Relaxed structures from a DFT study of the reaction Ru(EtCp)2* → Ru(EtCp)* + (EtCp)* on Ru(0001) precovered with 10.1 H per nm²

They can include metastable forms and reference structures, such as a clean host or a free molecule. Learned potentials proposed many of the starting structures, and made any amorphous part.

A slab (H16Ru100), relaxed in rev-vdW-DF2 with the first 50 atoms held:
116
Lattice="13.5531 0 0 -6.7765 11.7373 0 0 0 27.5" pbc="T T F"
Ru 0 1.565 6
Ru 2.711 1.565 6
Ru 5.421 1.565 6
Ru 8.132 1.565 6
Ru 10.842 1.565 6
Ru -1.355 3.912 6
Ru 1.355 3.912 6
Ru 4.066 3.912 6
Ru 6.777 3.912 6
Ru 9.487 3.912 6
Ru -2.711 6.26 6
Ru 0 6.26 6
Ru 2.711 6.26 6
Ru 5.421 6.26 6
Ru 8.132 6.26 6
Ru -4.066 8.607 6
Ru -1.355 8.607 6
Ru 1.355 8.607 6
Ru 4.066 8.607 6
Ru 6.776 8.607 6
Ru -5.421 10.955 6
Ru -2.711 10.955 6
Ru 0 10.955 6
Ru 2.711 10.955 6
Ru 5.421 10.955 6
Ru 1.355 0.782 8.138
Ru 4.066 0.782 8.138
Ru 6.777 0.782 8.138
Ru 9.487 0.782 8.138
Ru 12.198 0.782 8.138
Ru 0 3.13 8.138
Ru 2.711 3.13 8.138
Ru 5.421 3.13 8.138
Ru 8.132 3.13 8.138
Ru 10.843 3.13 8.138
Ru -1.355 5.477 8.138
Ru 1.355 5.477 8.138
Ru 4.066 5.477 8.138
Ru 6.777 5.477 8.138
Ru 9.487 5.477 8.138
Ru -2.711 7.825 8.138
Ru 0 7.825 8.138
Ru 2.711 7.825 8.138
Ru 5.421 7.825 8.138
Ru 8.132 7.825 8.138
Ru -4.066 10.172 8.138
Ru -1.355 10.172 8.138
Ru 1.355 10.172 8.138
Ru 4.066 10.172 8.138
Ru 6.777 10.172 8.138
Ru 0.003 1.56 10.265
Ru 2.707 1.571 10.256
Ru 5.418 1.566 10.265
Ru 8.132 1.568 10.265
Ru 10.845 1.567 10.27
Ru -1.351 3.912 10.26
Ru 1.362 3.909 10.262
Ru 4.073 3.914 10.26
Ru 6.772 3.916 10.261
Ru 9.484 3.907 10.256
Ru -2.709 6.26 10.265
Ru 0.002 6.258 10.271
Ru 2.715 6.256 10.258
Ru 5.421 6.254 10.26
Ru 8.133 6.257 10.266
Ru -4.069 8.609 10.271
Ru -1.352 8.606 10.27
Ru 1.358 8.607 10.269
Ru 4.073 8.606 10.262
Ru 6.774 8.604 10.264
Ru -5.42 10.952 10.258
Ru -2.711 10.954 10.264
Ru 0.002 10.955 10.268
Ru 2.71 10.954 10.266
Ru 5.421 10.957 10.261
Ru 4.053 0.798 12.34
Ru 2.746 3.133 12.342
Ru 5.428 3.135 12.324
Ru 8.11 3.158 12.342
Ru 4.074 5.472 12.324
Ru 6.769 5.477 12.325
Ru 9.482 5.458 12.341
Ru 5.424 7.783 12.345
Ru 1.397 0.777 12.365
Ru 6.762 0.816 12.365
Ru 9.471 0.794 12.394
Ru 12.194 0.782 12.39
Ru 0.001 3.146 12.392
Ru 10.828 3.167 12.366
Ru -1.374 5.47 12.366
Ru 1.391 5.474 12.362
Ru -2.715 7.8 12.392
Ru 0.008 7.822 12.394
Ru 2.732 7.796 12.363
Ru 8.113 7.792 12.366
Ru -4.059 10.194 12.364
Ru -1.372 10.185 12.393
Ru 1.349 10.17 12.393
Ru 4.067 10.151 12.39
Ru 6.796 10.162 12.39
H 8.126 0.029 13.425
H 10.84 0.001 13.42
H 5.397 0.05 13.424
H -1.355 2.369 13.414
H 1.394 2.35 13.408
H 9.465 2.387 13.417
H 0.007 4.671 13.421
H -1.369 7.03 13.433
H 1.407 7.012 13.434
H 9.455 7.001 13.428
H -2.717 9.405 13.425
H -0.006 9.395 13.431
H 2.732 9.373 13.421
H 5.428 9.367 13.412
H 8.11 9.395 13.422
H -6.757 11.732 13.41
